Relaxed point defects in Ga2SiTe (I-42d)

Each is one defect in a periodic cell, named by the atoms that it adds and removes. Nearby atoms may have rearranged, and its site needn't be the most stable one. Unless it was free, the lattice is the bulk crystal's, which may come from another functional.

One interstitial F atom (FGa32Si16Te16), relaxed in r2SCAN with the lattice free:
65
Lattice="-11.7983 0.0088 0 0.0088 -11.8274 0 -11.7895 -11.8186 11.8735" pbc="T T T"
Si -5.887 -11.821 0.003
Te -8.846 -8.862 0
Si -0.006 -5.912 0.003
Ga -12.952 -13.277 1.472
Ga -7.09 -13.292 1.478
Ga -10.619 -10.339 1.486
Ga -4.717 -10.331 1.491
Ga -12.974 -7.393 1.491
Ga -7.072 -7.386 1.486
Ga -10.601 -4.432 1.478
Ga -4.74 -4.447 1.472
Si -11.723 -14.746 2.943
Te -2.922 -11.754 2.947
Te -2.971 -5.979 2.947
Si -5.968 -2.979 2.943
Te -8.838 -11.802 2.975
Si -11.778 -8.855 2.978
Si -5.913 -8.869 2.978
Te -8.854 -5.922 2.975
F -14.74 -14.771 3.052
Ga -13.431 -15.776 4.282
Ga -4.251 -13.776 4.282
Ga -7.402 -15.96 4.459
Ga -10.281 -13.592 4.459
Ga -7.353 -10.056 4.492
Ga -13.275 -10.016 4.453
Ga -16.215 -7.699 4.453
Ga -10.338 -7.668 4.492
Te -11.797 -11.82 5.931
Te -5.876 -11.836 5.9
Si -8.846 -8.862 5.938
Te -11.815 -5.888 5.9
Te -5.894 -5.904 5.931
Si -14.74 -14.771 6.035
Si -8.841 -14.776 5.97
Si -14.745 -8.858 5.955
Ga -7.66 -19.21 7.419
Ga -10.048 -16.289 7.399
Ga -7.635 -13.263 7.399
Ga -15.958 -10.353 7.396
Ga -10.023 -10.342 7.419
Ga -13.532 -7.362 7.396
Ga -15.926 -16.266 7.465
Ga -13.555 -13.276 7.465
Si -14.725 -17.756 8.908
Si -8.846 -17.731 8.898
Te -17.698 -14.763 8.91
Te -11.783 -14.78 8.91
Si -14.755 -11.787 8.908
Si -8.837 -11.821 8.898
Te -17.696 -8.86 8.899
Te -11.793 -8.856 8.899
Ga -16.212 -18.926 10.381
Ga -10.316 -18.911 10.39
Ga -19.166 -16.548 10.378
Ga -13.274 -16.543 10.39
Ga -16.207 -13 10.39
Ga -10.315 -12.995 10.378
Ga -19.165 -10.632 10.39
Ga -13.269 -10.617 10.381
Te -14.74 -14.771 11.845
Te -14.736 -20.685 11.869
Si -17.692 -17.742 11.852
Te -20.64 -14.767 11.853
Si -11.789 -11.801 11.852
